Relaxed structures from a DFT study of atomic F adsorbed on α-cristobalite SiO2(101) with 4.9 Si-CH3 per nm²

They can include metastable forms and reference structures, such as a clean host or a free molecule. Learned potentials proposed many of the starting structures, and made any amorphous part.

A slab (C8FH32O56Si32, net moment 1 μB), relaxed in r2SCAN+rVV10 with the first 40 atoms held:
129
Lattice="12.8567 0 0 -2.0524 12.6918 0 0 0 26" pbc="T T F"
H 7.08 2.814 5
H 3.353 5.987 5
H -0.375 9.16 5
H 8.755 12.333 5
H 1.73 0.184 5.474
H 10.859 3.357 5.474
H 7.132 6.53 5.474
H 3.405 9.703 5.474
O 5.86 1.102 6.332
O 2.133 4.275 6.332
O 11.262 7.448 6.332
O 7.535 10.621 6.332
Si 6.589 2.542 6.355
Si 2.862 5.715 6.355
Si -0.866 8.888 6.355
Si 8.264 12.061 6.355
Si 2.254 0.294 6.843
O 9.267 0.518 6.773
Si 11.383 3.467 6.843
O 5.539 3.691 6.773
Si 7.656 6.64 6.843
O 1.812 6.864 6.773
Si 3.929 9.813 6.843
O 10.941 10.037 6.773
O 0 2.816 6.898
O 9.129 5.989 6.898
O 5.402 9.162 6.898
O 1.675 12.335 6.898
Si 5.232 0.017 7.345
O 2.383 1.84 7.29
Si 1.505 3.19 7.345
O 11.512 5.013 7.29
Si 10.634 6.363 7.345
O 7.785 8.186 7.29
Si 6.907 9.536 7.345
O 4.058 11.358 7.29
O 7.806 2.577 7.414
O 4.078 5.75 7.414
O 0.351 8.923 7.414
O 9.48 12.096 7.414
Si 9.108 1.726 7.84
Si 5.373 4.895 7.833
Si 1.648 8.066 7.842
Si 10.778 11.238 7.839
O 10.399 2.685 7.869
O 6.681 5.843 7.864
O 2.953 9.019 7.864
O -0.774 12.19 7.864
O 5.274 0.627 8.841
O 10.687 6.997 8.833
O 6.974 10.153 8.836
O 1.548 3.76 8.864
O 8.922 0.972 9.293
O 5.123 4.304 9.305
O 1.444 7.47 9.324
O 10.56 10.627 9.312
O 9.434 5.257 10.308
Si 10.165 6.696 10.329
Si 6.461 9.935 10.348
Si 4.78 0.392 10.359
Si 1.049 3.505 10.381
O 5.635 8.551 10.416
O 1.972 11.66 10.44
O 0.294 2.077 10.464
O 7.262 3.802 10.725
Si 5.816 4.507 10.744
O -0.127 10.063 10.734
O 5.491 11.157 10.739
O 3.77 1.578 10.777
O 0.021 4.681 10.79
O 3.57 6.945 10.807
Si 2.105 7.622 10.789
O 9.117 7.835 10.785
Si -1.593 10.741 10.759
O 9.608 2.783 11.11
O 6.015 6.065 11.127
O 2.279 9.174 11.224
O -1.389 12.28 11.197
Si 8.744 4.154 11.271
Si 5.051 7.357 11.341
Si 1.322 10.484 11.347
O 6.012 0.458 11.405
O 11.128 0.65 11.429
O 11.381 6.723 11.396
O 7.688 9.923 11.404
O 2.257 3.55 11.465
Si -0.129 0.953 11.557
O 4.862 3.809 11.835
O 1.137 6.875 11.842
O 10.315 9.988 11.823
Si 3.622 2.764 11.879
Si -0.156 5.892 11.859
Si 8.986 9.054 11.855
Si 5.221 12.254 11.897
Si 9.839 1.44 11.969
O 8.55 0.523 12.118
C 8.645 4.731 13.021
H 7.921 5.547 13.08
C 4.975 7.803 13.13
C 1.136 10.989 13.113
H 0.301 11.686 13.213
C 0.25 1.453 13.287
H 4.095 8.418 13.33
H 9.598 5.098 13.402
H 4.094 10.693 13.437
H 1.318 1.503 13.471
F 10.16 1.934 13.454
H -0.179 2.425 13.529
H 5.851 8.358 13.465
H 2.029 11.471 13.511
C 4.872 11.451 13.518
C 3.667 2.122 13.611
C -0.35 5.273 13.582
C 8.809 8.451 13.585
H 3.238 1.129 13.729
H 8.305 3.929 13.679
H 11.72 4.521 13.664
H 4.892 6.896 13.733
H 7.971 7.764 13.706
H 0.917 10.115 13.732
H 4.721 2.058 13.894
H 0.585 4.822 13.92
H 9.718 7.925 13.886
H 5.776 10.963 13.891
H 12.674 0.725 13.977
H 3.176 2.797 14.314
H -0.591 6.092 14.263
H 8.665 9.289 14.269
H 4.561 12.187 14.263

A slab (C8FH32O56Si32, net moment 1 μB), relaxed in r2SCAN+rVV10 with the first 40 atoms held:
129
Lattice="12.8567 0 0 -2.0524 12.6918 0 0 0 26" pbc="T T F"
H 7.08 2.814 5
H 3.353 5.987 5
H -0.375 9.16 5
H 8.755 12.333 5
H 1.73 0.184 5.474
H 10.859 3.357 5.474
H 7.132 6.53 5.474
H 3.405 9.703 5.474
O 5.86 1.102 6.332
O 2.133 4.275 6.332
O 11.262 7.448 6.332
O 7.535 10.621 6.332
Si 6.589 2.542 6.355
Si 2.862 5.715 6.355
Si -0.866 8.888 6.355
Si 8.264 12.061 6.355
Si 2.254 0.294 6.843
O 9.267 0.518 6.773
Si 11.383 3.467 6.843
O 5.539 3.691 6.773
Si 7.656 6.64 6.843
O 1.812 6.864 6.773
Si 3.929 9.813 6.843
O 10.941 10.037 6.773
O 0 2.816 6.898
O 9.129 5.989 6.898
O 5.402 9.162 6.898
O 1.675 12.335 6.898
Si 5.232 0.017 7.345
O 2.383 1.84 7.29
Si 1.505 3.19 7.345
O 11.512 5.013 7.29
Si 10.634 6.363 7.345
O 7.785 8.186 7.29
Si 6.907 9.536 7.345
O 4.058 11.358 7.29
O 7.806 2.577 7.414
O 4.078 5.75 7.414
O 0.351 8.923 7.414
O 9.48 12.096 7.414
Si 9.103 1.72 7.842
Si 5.376 4.893 7.845
Si 1.648 8.065 7.84
Si 10.779 11.239 7.843
O 10.409 2.671 7.867
O 6.681 5.846 7.864
O 2.953 9.018 7.864
O -0.774 12.193 7.864
O 5.265 0.641 8.838
O 1.543 3.805 8.841
O 10.673 6.981 8.841
O 6.957 10.157 8.838
O 8.883 1.127 9.327
O 5.176 4.305 9.332
O 1.433 7.453 9.314
O 10.582 10.645 9.327
Si 4.717 0.37 10.329
Si 1.005 3.543 10.339
O 9.39 5.272 10.348
Si 10.136 6.705 10.338
O 5.662 8.435 10.326
Si 6.415 9.859 10.326
O 0.253 2.116 10.372
O 1.924 11.633 10.36
O 5.364 11.022 10.736
O 10.998 0.596 10.825
Si 9.536 1.273 10.796
O 3.694 1.534 10.767
Si 5.806 4.456 10.812
O -0.028 4.708 10.759
O 3.543 6.931 10.826
Si 2.082 7.614 10.783
O 9.101 7.866 10.769
Si -1.643 10.8 10.806
O 7.27 3.777 10.868
O -0.179 10.124 10.87
O 2.245 9.169 11.188
O -1.496 12.353 11.239
O 9.671 2.817 11.252
O 5.95 6.003 11.263
Si 5.028 7.342 11.349
O 5.95 0.402 11.387
Si 12.485 0.99 11.358
O 2.219 3.582 11.409
Si 8.769 4.168 11.365
O 11.345 6.74 11.414
O 7.612 9.901 11.409
Si 1.327 10.498 11.358
O 8.566 0.488 11.832
O 4.833 3.69 11.847
O 1.106 6.879 11.836
O 10.227 10.049 11.836
Si 5.21 12.245 11.765
Si 3.526 2.728 11.861
Si -0.189 5.901 11.853
Si 8.937 9.066 11.856
C 12.384 1.566 13.108
C 8.746 4.787 13.102
C 4.951 8 13.068
H 4.24 8.828 13.114
C 1.35 11.042 13.116
H 11.532 2.238 13.223
F 4.998 11.659 13.221
H 7.861 5.408 13.256
H 9.622 5.392 13.339
H 0.672 11.883 13.27
H 0.42 2.103 13.43
H 6.646 2.311 13.403
H 5.914 8.379 13.413
H 2.349 11.345 13.435
C 3.328 2.087 13.573
C -0.351 5.261 13.571
C 8.772 8.444 13.58
H 2.48 1.409 13.661
H 11.702 4.532 13.672
H 7.998 7.684 13.678
H 12.235 0.717 13.778
H 8.694 3.956 13.808
H 4.617 7.227 13.763
H 1.023 10.224 13.762
H 4.227 1.548 13.88
H 0.581 4.779 13.872
H 9.718 8.003 13.903
H 3.179 2.911 14.274
H -0.543 6.08 14.269
H 8.535 9.266 14.259
C 6.878 2.085 14.433
H 7.452 1.205 14.68
H 6.521 2.738 15.216

A slab (C8FH32O56Si32, net moment 1 μB), relaxed in r2SCAN+rVV10 with the first 40 atoms held:
129
Lattice="12.8567 0 0 -2.0524 12.6918 0 0 0 26" pbc="T T F"
H 7.08 2.814 5
H 3.353 5.987 5
H -0.375 9.16 5
H 8.755 12.333 5
H 1.73 0.184 5.474
H 10.859 3.357 5.474
H 7.132 6.53 5.474
H 3.405 9.703 5.474
O 5.86 1.102 6.332
O 2.133 4.275 6.332
O 11.262 7.448 6.332
O 7.535 10.621 6.332
Si 6.589 2.542 6.355
Si 2.862 5.715 6.355
Si -0.866 8.888 6.355
Si 8.264 12.061 6.355
Si 2.254 0.294 6.843
O 9.267 0.518 6.773
Si 11.383 3.467 6.843
O 5.539 3.691 6.773
Si 7.656 6.64 6.843
O 1.812 6.864 6.773
Si 3.929 9.813 6.843
O 10.941 10.037 6.773
O 0 2.816 6.898
O 9.129 5.989 6.898
O 5.402 9.162 6.898
O 1.675 12.335 6.898
Si 5.232 0.017 7.345
O 2.383 1.84 7.29
Si 1.505 3.19 7.345
O 11.512 5.013 7.29
Si 10.634 6.363 7.345
O 7.785 8.186 7.29
Si 6.907 9.536 7.345
O 4.058 11.358 7.29
O 7.806 2.577 7.414
O 4.078 5.75 7.414
O 0.351 8.923 7.414
O 9.48 12.096 7.414
Si 9.103 1.718 7.844
Si 5.376 4.893 7.839
Si 1.65 8.066 7.842
Si 10.776 11.238 7.843
O 10.408 2.672 7.865
O 6.68 5.846 7.867
O 2.955 9.019 7.865
O -0.774 12.19 7.864
O 5.273 0.628 8.843
O 1.541 3.798 8.845
O 10.663 6.978 8.844
O 6.965 10.175 8.825
O 8.885 1.125 9.325
O 5.154 4.307 9.324
O 1.465 7.466 9.327
O 10.558 10.639 9.322
Si 4.723 0.367 10.338
Si 1.003 3.535 10.344
Si 10.128 6.704 10.343
O 5.666 8.454 10.281
Si 6.409 9.896 10.309
O 0.246 2.111 10.381
O 9.391 5.268 10.366
O 1.887 11.649 10.36
O 3.708 1.553 10.748
O 5.355 11.044 10.711
O 10.984 0.591 10.84
Si 9.516 1.262 10.805
O 7.265 3.772 10.825
Si 5.802 4.443 10.794
O -0.025 4.71 10.758
Si 2.073 7.649 10.811
O 9.082 7.857 10.775
O -0.203 10.107 10.842
Si -1.667 10.785 10.801
O 3.546 6.979 10.904
O 5.957 6.003 11.225
O 2.224 9.2 11.223
O -1.514 12.337 11.236
O 9.665 2.811 11.254
Si 5.067 7.341 11.269
O 5.926 0.373 11.422
Si 12.474 0.98 11.363
O 2.216 3.576 11.417
Si 8.755 4.153 11.359
O 11.343 6.744 11.413
O 7.606 9.918 11.39
Si 1.283 10.521 11.357
O 8.539 0.497 11.837
O 4.831 3.707 11.846
O 1.099 6.884 11.84
O 10.216 10.027 11.84
Si 5.192 12.207 11.84
Si 3.534 2.728 11.858
Si -0.195 5.9 11.852
Si 8.91 9.062 11.856
F 5.151 7.921 12.744
C 12.399 1.549 13.116
C 8.665 4.745 13.102
C 1.215 11.082 13.111
H 11.572 2.251 13.238
H 7.903 5.522 13.19
H 0.383 11.775 13.247
H 0.456 2.05 13.438
H 2.875 5.813 13.4
H 2.129 11.585 13.428
H 9.608 5.165 13.453
H 4.279 10.675 13.528
C 5.024 11.472 13.517
H 2.569 1.323 13.64
C 3.363 2.065 13.564
C -0.354 5.256 13.568
C 8.662 8.453 13.572
H 11.696 4.529 13.665
H 7.728 7.897 13.665
H 12.22 0.702 13.782
H 8.388 3.924 13.766
H 1.052 10.226 13.77
H 5.978 11.031 13.815
H 4.298 1.589 13.869
H 0.576 4.766 13.864
H 9.485 7.808 13.883
H 3.15 2.875 14.265
H 4.433 5.332 14.311
C 3.398 5.64 14.328
H -0.54 6.072 14.27
H 8.617 9.297 14.264
H 4.749 12.219 14.265
H 2.909 5.831 15.271
